Relaxed crystal structures

La2TiAu4O2 (P4/mmm), relaxed in r2SCAN:
{"group": "P4/mmm", "cell": {"a": 3.952, "c": 11.96}, "sites": [["La", "2g", 0, 0, 0.1511], ["Ti", "1c", 0.5, 0.5, 0], ["Au", "2g", 0, 0, 0.3867], ["Au", "2h", 0.5, 0.5, 0.2744], ["O", "2f", 0, 0.5, 0]]}

La2TiAu4O2 (I4/mmm), relaxed in r2SCAN:
{"group": "I4/mmm", "cell": {"a": 4.166, "c": 21.614}, "sites": [["Ti", "2a", 0, 0, 0], ["Au", "8g", 0, 0.5, 0.0758], ["La", "4e", 0, 0, 0.3048], ["O", "4d", 0, 0.5, 0.25]]}

La2TiAu4O2 (Cmcm), relaxed in r2SCAN:
{"group": "Cmcm", "cell": {"a": 3.963, "b": 43.982, "c": 4.149}, "sites": [["Ti", "4c", 0, 0.9776, 0.25], ["Au", "4c", 0, 0.5232, 0.25], ["Au", "4c", 0, 0.4331, 0.25], ["La", "4c", 0, 0.1094, 0.25], ["O", "4c", 0, 0.8649, 0.25], ["O", "4c", 0, 0.6367, 0.25], ["La", "4c", 0, 0.3347, 0.25], ["Au", "4c", 0, 0.2045, 0.25], ["Au", "4c", 0, 0.7509, 0.25]]}

LaAu2O (P4/nmm), relaxed in r2SCAN:
{"group": "P4/nmm", "origin": 1, "cell": {"a": 4.039, "c": 10.075}, "sites": [["O", "2a", 0, 0, 0], ["Au", "2b", 0, 0, 0.5], ["La", "2c", 0, 0.5, 0.1226], ["Au", "2c", 0, 0.5, 0.6982]]}

La2TiAu4O2 (Ccce), relaxed in r2SCAN:
{"group": "Ccce", "origin": 1, "cell": {"a": 5.858, "b": 21.062, "c": 5.858}, "sites": [["Ti", "4a", 0, 0, 0], ["Au", "16i", 0.162, 0.0745, 0.3378], ["La", "8f", 0, 0.1932, 0], ["O", "8h", 0.25, 0.25, 0.2496]]}

La2TiAu4O2 (Cmce), relaxed in r2SCAN:
{"group": "Cmce", "cell": {"a": 42.176, "b": 5.861, "c": 5.868}, "sites": [["Ti", "8d", 0.039, 0, 0], ["Au", "8f", 0, 0.1589, 0.3408], ["Au", "16g", 0.0754, 0.3384, 0.1619], ["La", "8d", 0.1355, 0, 0], ["O", "16g", 0.1627, 0.2498, 0.2502], ["La", "8d", 0.3081, 0, 0], ["Au", "8d", 0.234, 0, 0]]}

La2TiAu4O2 (Cmce), no spin, relaxed in r2SCAN:
{"group": "Cmce", "cell": {"a": 42.287, "b": 5.848, "c": 5.85}, "sites": [["Ti", "8d", 0.0396, 0, 0], ["Au", "8f", 0, 0.16, 0.3401], ["Au", "16g", 0.0743, 0.3393, 0.1608], ["La", "8d", 0.1358, 0, 0], ["O", "16g", 0.1628, 0.2498, 0.2502], ["La", "8d", 0.3077, 0, 0], ["Au", "8d", 0.2339, 0, 0]]}

La2TiAu4O2 (I4/mmm), relaxed in r2SCAN:
{"group": "I4/mmm", "cell": {"a": 3.986, "c": 146.698}, "sites": [["Ti", "2a", 0, 0, 0], ["O", "4c", 0, 0.5, 0], ["O", "4e", 0, 0, 0.0133], ["La", "4e", 0, 0, 0.4867], ["Ti", "4e", 0, 0, 0.0265], ["O", "8g", 0, 0.5, 0.0265], ["O", "4e", 0, 0, 0.0398], ["La", "4e", 0, 0, 0.4601], ["Ti", "4e", 0, 0, 0.0532], ["O", "8g", 0, 0.5, 0.0529], ["La", "4e", 0, 0, 0.4344], ["Au", "4e", 0, 0, 0.073], ["Au", "8g", 0, 0.5, 0.0869], ["Au", "4e", 0, 0, 0.3993], ["La", "4e", 0, 0, 0.1096], ["Au", "4e", 0, 0, 0.3795], ["Au", "4e", 0, 0, 0.1308], ["La", "4e", 0, 0, 0.3587], ["Au", "4e", 0, 0, 0.1515], ["Au", "4e", 0, 0, 0.3375], ["La", "4e", 0, 0, 0.1727], ["Au", "4e", 0, 0, 0.3171], ["Au", "4e", 0, 0, 0.1943], ["La", "4e", 0, 0, 0.296], ["Au", "8g", 0, 0.5, 0.2214], ["Ti", "4e", 0, 0, 0.2356], ["Au", "4e", 0, 0, 0.2641], ["Au", "4d", 0, 0.5, 0.25]]}

La2TiAu4O2 (P-1), relaxed in r2SCAN:
{"group": "P-1", "cell": {"a": 5.717, "b": 5.765, "c": 40.842, "alpha": 86.74, "beta": 88.73, "gamma": 88.66}, "sites": [["La", "2i", 0.0052, 0.4704, 0.9524], ["La", "2i", 0.0342, 0.5635, 0.8589], ["La", "2i", 0.0419, 0.1206, 0.7038], ["La", "2i", 0.2378, 0.496, 0.5946], ["La", "2i", 0.2773, 0.004, 0.4036], ["La", "2i", 0.4488, 0.3792, 0.2957], ["La", "2i", 0.487, 0.0283, 0.0476], ["La", "2i", 0.4874, 0.9411, 0.1409], ["Ti", "1a", 0, 0, 0], ["Ti", "1e", 0.5, 0.5, 0], ["Ti", "2i", 0.0194, 0.0291, 0.9043], ["Ti", "2i", 0.0558, 0.7233, 0.5012], ["Ti", "2i", 0.4881, 0.4723, 0.0956], ["Au", "2i", 0.013, 0.0725, 0.8338], ["Au", "2i", 0.051, 0.6089, 0.7367], ["Au", "2i", 0.0538, 0.636, 0.6687], ["Au", "2i", 0.1881, 0.9774, 0.5553], ["Au", "2i", 0.2153, 0.6605, 0.2174], ["Au", "2i", 0.2162, 0.1615, 0.2153], ["Au", "2i", 0.2157, 0.4986, 0.4443], ["Au", "2i", 0.2178, 0.9868, 0.626], ["Au", "2i", 0.2699, 0.5167, 0.3739], ["Au", "2i", 0.2839, 0.3381, 0.787], ["Au", "2i", 0.2841, 0.8383, 0.7857], ["Au", "2i", 0.3351, 0.0483, 0.4755], ["Au", "2i", 0.3633, 0.3877, 0.5238], ["Au", "2i", 0.4574, 0.8586, 0.3314], ["Au", "2i", 0.4586, 0.4334, 0.1661], ["Au", "2i", 0.4672, 0.8933, 0.2633], ["O", "2i", 0.0819, 0.029, 0.9535], ["O", "2i", 0.2022, 0.2943, 0.0078], ["O", "2i", 0.2149, 0.2524, 0.0905], ["O", "2i", 0.2463, 0.3077, 0.9016], ["O", "2i", 0.2565, 0.7522, 0.0902], ["O", "2i", 0.2867, 0.8076, 0.901], ["O", "2i", 0.2964, 0.7949, 0.0081], ["O", "2i", 0.4349, 0.5326, 0.9534]]}

La2TiAu4O2 (I4/mmm), relaxed in r2SCAN:
{"group": "I4/mmm", "cell": {"a": 4.095, "c": 19.308}, "sites": [["Ti", "2a", 0, 0, 0], ["O", "4c", 0, 0.5, 0], ["La", "4e", 0, 0, 0.4059], ["Au", "4e", 0, 0, 0.1481], ["Au", "4d", 0, 0.5, 0.25]]}

La2TiAu4O2 (Cmcm), relaxed in r2SCAN:
{"group": "Cmcm", "cell": {"a": 3.924, "b": 43.066, "c": 4.1}, "sites": [["Ti", "4c", 0, 0.0218, 0.25], ["O", "4c", 0, 0.9753, 0.25], ["O", "4c", 0, 0.5288, 0.25], ["La", "4c", 0, 0.4371, 0.25], ["Au", "4c", 0, 0.0931, 0.25], ["Au", "4c", 0, 0.8605, 0.25], ["Au", "4c", 0, 0.6416, 0.25], ["La", "4c", 0, 0.3018, 0.25], ["Au", "4c", 0, 0.2294, 0.25]]}

La2TiAu4O2 (P21/m), relaxed in r2SCAN:
{"group": "P2_1/m", "cell": {"a": 3.906, "b": 4.152, "c": 21.177, "beta": 91.65}, "sites": [["Ti", "2e", 0.0067, 0.25, 0.0447], ["O", "2e", 0.0086, 0.75, 0.0499], ["O", "2e", 0.5089, 0.25, 0.0588], ["La", "2e", 0.5208, 0.75, 0.1289], ["Au", "2e", 0.0398, 0.25, 0.1909], ["Au", "2e", 0.2085, 0.75, 0.2741], ["La", "2e", 0.7262, 0.25, 0.3432], ["Au", "2e", 0.2359, 0.75, 0.4059], ["Au", "2e", 0.2499, 0.25, 0.4964]]}

La2TiAu4O2 (P21/m), relaxed in r2SCAN+rVV10:
{"group": "P2_1/m", "cell": {"a": 3.89, "b": 4.136, "c": 21.032, "beta": 91.55}, "sites": [["Ti", "2e", 0.0062, 0.25, 0.0449], ["O", "2e", 0.0082, 0.75, 0.0502], ["O", "2e", 0.5083, 0.25, 0.0588], ["La", "2e", 0.5198, 0.75, 0.1296], ["Au", "2e", 0.037, 0.25, 0.1913], ["Au", "2e", 0.2109, 0.75, 0.2742], ["La", "2e", 0.7276, 0.25, 0.3436], ["Au", "2e", 0.2369, 0.75, 0.406], ["Au", "2e", 0.2499, 0.25, 0.4964]]}

La2TiAu4O2 (I4/mmm), relaxed in r2SCAN+rVV10:
{"group": "I4/mmm", "cell": {"a": 4.08, "c": 19.166}, "sites": [["Ti", "2a", 0, 0, 0], ["O", "4c", 0, 0.5, 0], ["La", "4e", 0, 0, 0.4055], ["Au", "4e", 0, 0, 0.1481], ["Au", "4d", 0, 0.5, 0.25]]}

La2TiAu4O2 (Pnma), relaxed in r2SCAN:
{"group": "Pnma", "cell": {"a": 13.584, "b": 5.535, "c": 9.435}, "sites": [["La", "4c", 0.0994, 0.25, 0.0253], ["La", "4c", 0.3854, 0.25, 0.1902], ["Ti", "4c", 0.4469, 0.25, 0.7555], ["Au", "4c", 0.0581, 0.25, 0.5213], ["Au", "4c", 0.2763, 0.25, 0.6085], ["Au", "8d", 0.2074, 0.0034, 0.3684], ["O", "8d", 0.0131, 0.006, 0.8431]]}

La2TiAu4O2 (Pnma), relaxed in r2SCAN+rVV10:
{"group": "Pnma", "cell": {"a": 13.519, "b": 5.508, "c": 9.379}, "sites": [["La", "4c", 0.0999, 0.25, 0.0257], ["La", "4c", 0.3842, 0.25, 0.1898], ["Ti", "4c", 0.4473, 0.25, 0.7563], ["Au", "4c", 0.0578, 0.25, 0.5196], ["Au", "4c", 0.2759, 0.25, 0.6087], ["Au", "8d", 0.2075, 0.0033, 0.3683], ["O", "8d", 0.0137, 0.0057, 0.8429]]}
